Relaxed structures: I-42d AgGaSe2(101) on C2/m AlWO4(20-1)

1 cell of AgGaSe2(101) on 1 of AlWO4(20-1), with [010] along [010]; the film is strained by +0.9% and −4.5% in the plane and +2.4% along its normal. The learned potential PET-MAD placed the film on the substrate, for up to three pairs of terminations. DFT then relaxed up to 6 Å on each side of the interface, with the rest of the substrate held and the rest of the film rigid, and the same atoms of each slab alone.

The interface (10 Ag, 14 Al, 10 Ga, 56 O, 20 Se and 14 W atoms), relaxed in r2SCAN+rVV10:
124
Lattice="5.7096 0 0 2.8548 6.3002 0 0 0 64" pbc="T T F"
O 5.712 0.028 7.245
O 5.709 6.24 7.496
O 1.408 1.936 8.621
O 4.301 1.933 8.62
O 4.245 4.303 8.615
O 7.173 4.305 8.615
W 4.185 6.264 8.635
W 7.238 6.264 8.638
Al 5.71 3.148 8.821
Al 2.855 3.077 8.982
O 5.709 6.297 9.992
O 2.853 6.253 10.116
O 5.707 3.159 10.593
O 2.856 3.108 10.766
Al 2.854 0.025 11.917
O 1.387 1.226 12.009
O 4.321 1.225 12.01
O 4.31 5.04 12.014
O 7.109 5.04 12.013
W 4.411 3.133 12.08
W 7.009 3.134 12.08
Al 2.854 6.242 12.123
O 2.855 3.146 13.359
O 5.71 3.112 13.547
O 2.855 0.006 13.849
O 2.855 6.273 14.037
Al 2.855 3.166 15.232
O 1.448 1.886 15.341
O 4.261 1.886 15.341
O 4.303 4.386 15.331
O 7.116 4.386 15.331
W 4.407 6.286 15.335
W 7.012 6.286 15.335
Al 5.71 3.106 15.44
O 2.855 6.3 16.634
O 5.71 6.266 16.823
O 2.855 3.16 17.124
O 5.71 3.126 17.312
Al 5.71 0.02 18.507
O 1.448 1.239 18.606
O 4.261 1.239 18.606
W 1.552 3.14 18.611
W 4.157 3.14 18.611
O 4.261 5.04 18.616
O 7.158 5.04 18.616
Al 5.71 6.26 18.715
O 5.71 3.153 19.909
O 2.855 3.119 20.098
O 5.71 0.014 20.399
O 5.71 6.28 20.588
Al 5.71 3.173 21.782
O 1.407 1.893 21.891
O 4.303 1.893 21.891
O 4.261 4.393 21.881
O 7.158 4.393 21.881
W 4.157 6.293 21.886
W 7.262 6.293 21.886
Al 2.855 3.113 21.99
O 2.855 0.006 23.184
O 2.855 6.273 23.373
O 5.71 3.167 23.674
O 2.855 3.133 23.863
Al 2.855 0.029 25.088
O 1.407 1.249 25.186
O 4.3 1.252 25.176
W 4.415 3.151 25.151
W 7.005 3.151 25.152
O 7.112 5.046 25.166
O 4.304 5.05 25.174
Al 2.85 6.266 25.279
O 2.86 3.193 26.432
O 5.705 3.134 26.655
O 5.724 6.275 27.005
O 8.538 6.259 27.161
Al 2.863 3.156 28.225
O 1.503 1.897 28.416
O 4.22 1.916 28.521
Al 5.725 3.049 28.541
W 4.379 6.256 28.471
W 7.017 6.266 28.527
O 4.301 4.325 28.584
O 7.135 4.34 28.566
O 5.708 0.048 29.67
O 2.787 0.098 30.01
Se 6.469 2.697 31.184
Ga 1.935 0.613 31.719
Se 3.533 4.911 32.13
Ga 4.889 3.141 32.943
Se 3.55 1.165 33.392
Ag 7.847 5.426 34.254
Se 6.183 3.514 34.953
Ag 2.107 1.53 35.528
Se 3.476 5.868 36.453
Ga 4.912 4.001 36.927
Se 3.625 2.084 37.615
Ga 4.912 0.166 38.303
Se 6.331 4.6 38.778
Ag 2.071 2.608 39.657
Se 0.471 0.637 40.304
Ag 4.925 4.965 40.951
Se 3.476 2.974 41.831
Ga 4.911 1.107 42.305
Se 6.48 5.49 42.993
Ga 2.057 3.573 43.681
Se 6.331 1.706 44.155
Ag 4.926 6.015 45.034
Se 3.326 4.044 45.682
Ag 4.925 2.072 46.329
Se 3.476 0.08 47.209
Ga 2.057 4.514 47.683
Se 6.48 2.596 48.371
Ga 2.057 0.679 49.059
Se 3.476 5.112 49.533
Ag 4.926 3.121 50.412
Se 3.326 1.15 51.059
Ag 7.78 5.478 51.706
Se 6.328 3.497 52.598
Ga 2.063 1.642 53.056
Se 3.649 5.988 53.718
Ga 4.974 4.113 54.528
Se 3.611 2.096 54.858
Ag 7.46 5.969 55.458
Ag 1.834 3.188 56.178
Se 5.664 4.664 56.74

The strained slab of I-42d AgGaSe2(101) alone (10 Ag, 10 Ga and 20 Se atoms), relaxed in r2SCAN+rVV10:
40
Lattice="5.7096 0 0 2.8548 6.3002 0 0 0 40.32" pbc="T T F"
Se 6.416 2.441 7.363
Se 3.555 4.858 8.17
Ga 1.709 0.667 8.466
Ga 4.905 3.082 9.087
Se 3.604 1.113 9.783
Ag 7.989 5.337 10.398
Se 6.149 3.58 11.127
Ag 2.004 1.601 11.799
Se 3.471 5.865 12.671
Ga 4.906 3.998 13.145
Se 3.62 2.08 13.832
Ga 4.906 0.163 14.521
Se 6.326 4.597 14.995
Ag 2.066 2.605 15.874
Se 0.466 0.634 16.521
Ag 4.92 4.962 17.168
Se 3.471 2.971 18.048
Ga 4.906 1.104 18.522
Se 6.474 5.487 19.21
Ga 2.051 3.57 19.898
Se 6.326 1.703 20.373
Ag 4.921 6.011 21.252
Se 3.32 4.04 21.899
Ag 4.92 2.068 22.546
Se 3.471 0.077 23.426
Ga 2.051 4.511 23.9
Se 6.474 2.593 24.588
Ga 2.051 0.676 25.276
Se 3.471 5.109 25.75
Ag 4.921 3.118 26.63
Se 3.32 1.147 27.277
Ag 7.775 5.475 27.924
Se 6.322 3.494 28.815
Ga 2.058 1.639 29.273
Se 3.644 5.984 29.935
Ga 4.969 4.11 30.745
Se 3.606 2.093 31.076
Ag 7.454 5.966 31.676
Ag 1.829 3.185 32.396
Se 5.659 4.66 32.957

The interface (10 Ag, 14 Al, 10 Ga, 56 O, 20 Se and 14 W atoms), relaxed in r2SCAN+rVV10:
124
Lattice="5.7096 0 0 2.8548 6.3002 0 0 0 64" pbc="T T F"
O 5.712 0.028 7.309
O 5.709 6.24 7.56
O 1.408 1.936 8.685
O 4.301 1.933 8.684
O 4.245 4.303 8.679
O 7.173 4.305 8.679
W 4.185 6.264 8.699
W 7.238 6.264 8.702
Al 5.71 3.148 8.885
Al 2.855 3.077 9.046
O 5.709 6.297 10.055
O 2.853 6.253 10.18
O 5.707 3.159 10.657
O 2.856 3.108 10.83
Al 2.854 0.025 11.981
O 1.387 1.226 12.073
O 4.321 1.225 12.074
W 4.411 3.133 12.144
W 7.009 3.134 12.144
O 4.31 5.04 12.078
O 7.109 5.04 12.077
Al 2.854 6.242 12.187
O 2.855 3.146 13.423
O 5.71 3.112 13.611
O 2.855 0.006 13.912
O 2.855 6.273 14.101
Al 2.855 3.166 15.296
O 1.448 1.886 15.405
O 4.261 1.886 15.405
O 4.303 4.386 15.395
O 7.116 4.386 15.395
W 4.407 6.286 15.399
W 7.012 6.286 15.399
Al 5.71 3.106 15.503
O 2.855 6.3 16.698
O 5.71 6.266 16.887
O 2.855 3.16 17.188
O 5.71 3.126 17.376
Al 5.71 0.02 18.571
O 1.448 1.239 18.67
O 4.261 1.239 18.67
W 1.552 3.14 18.675
W 4.157 3.14 18.675
O 4.261 5.04 18.68
O 7.158 5.04 18.68
Al 5.71 6.26 18.779
O 5.71 3.153 19.973
O 2.855 3.119 20.162
O 5.71 0.014 20.463
O 5.71 6.28 20.652
Al 5.71 3.173 21.846
O 4.261 4.393 21.945
O 7.158 4.393 21.945
W 4.157 6.293 21.95
W 7.262 6.293 21.95
O 1.407 1.893 21.955
O 4.303 1.893 21.955
Al 2.855 3.113 22.054
O 2.855 0.006 23.248
O 2.855 6.273 23.437
O 5.71 3.167 23.738
O 2.855 3.133 23.927
Al 2.854 0.029 25.157
O 4.301 1.249 25.235
O 1.409 1.251 25.234
W 4.413 3.148 25.211
W 7.007 3.148 25.212
O 4.305 5.045 25.242
O 7.115 5.045 25.245
Al 2.855 6.269 25.366
O 2.859 3.167 26.491
O 5.706 3.124 26.708
O 2.849 0.004 27.077
O 2.859 6.294 27.237
Al 2.86 3.154 28.283
O 1.485 1.917 28.565
O 4.237 1.927 28.592
Al 5.717 3.089 28.576
O 4.289 4.332 28.624
O 7.142 4.345 28.564
W 4.402 6.267 28.586
W 7.013 6.279 28.576
O 2.846 6.255 29.782
O 2.864 0.064 30.055
Se 6.139 2.883 31.258
Ag 2.264 4.536 31.561
Ag 2.494 1.447 31.953
Se 4.012 5.562 33.025
Ga 5.3 3.56 33.408
Se 3.987 1.632 34.077
Ga 8.151 6.018 34.787
Se 6.744 4.126 35.254
Ag 2.475 2.134 36.145
Se 0.855 0.179 36.788
Ag 5.31 4.507 37.435
Se 3.861 2.516 38.315
Ga 5.296 0.649 38.789
Se 6.864 5.032 39.476
Ga 2.441 3.114 40.164
Se 1.006 1.248 40.639
Ag 5.311 5.556 41.518
Se 3.71 3.585 42.165
Ag 5.31 1.613 42.812
Se 6.715 5.922 43.692
Ga 2.441 4.056 44.166
Se 1.155 2.138 44.854
Ga 2.441 0.221 45.542
Se 3.861 4.654 46.017
Ag 5.311 2.663 46.896
Se 3.71 0.692 47.543
Ag 2.455 5.02 48.19
Se 6.715 3.029 49.07
Ga 2.441 1.162 49.544
Se 4.009 5.545 50.232
Ga 5.296 3.627 50.92
Se 3.86 1.76 51.394
Ag 8.111 6.025 52.268
Se 6.539 4.051 52.937
Ag 2.666 2.293 53.665
Se 1.142 0.213 54.286
Ga 5.296 4.54 54.978
Ga 4.952 0.655 55.596
Se 3.945 2.765 55.895
Se 6.81 5.179 56.7

The strained slab of I-42d AgGaSe2(101) alone (10 Ag, 10 Ga and 20 Se atoms), relaxed in r2SCAN+rVV10:
40
Lattice="5.7096 0 0 2.8548 6.3002 0 0 0 40.32" pbc="T T F"
Se 6.054 2.946 7.366
Ag 2.217 4.43 7.926
Ag 2.146 1.646 8.654
Se 3.994 5.529 9.236
Ga 5.354 3.51 9.572
Se 4.026 1.647 10.408
Ga 8.162 5.99 11.043
Se 6.712 4.137 11.494
Ag 2.436 2.166 12.425
Se 0.868 0.16 13.041
Ag 5.322 4.489 13.688
Se 3.873 2.497 14.568
Ga 5.309 0.63 15.042
Se 6.877 5.013 15.73
Ga 2.454 3.096 16.418
Se 1.018 1.229 16.893
Ag 5.323 5.538 17.772
Se 3.723 3.567 18.419
Ag 5.322 1.595 19.066
Se 6.728 5.904 19.946
Ga 2.454 4.037 20.42
Se 1.167 2.119 21.108
Ga 2.454 0.202 21.796
Se 3.873 4.636 22.27
Ag 5.323 2.644 23.149
Se 3.723 0.673 23.797
Ag 2.468 5.001 24.444
Se 6.728 3.01 25.324
Ga 2.454 1.143 25.798
Se 4.022 5.526 26.485
Ga 5.309 3.608 27.174
Se 3.873 1.742 27.648
Ag 8.123 6.007 28.522
Se 6.551 4.033 29.19
Ag 2.678 2.274 29.919
Se 1.155 0.194 30.54
Ga 5.309 4.521 31.232
Ga 4.964 0.636 31.85
Se 3.957 2.746 32.149
Se 6.822 5.16 32.954
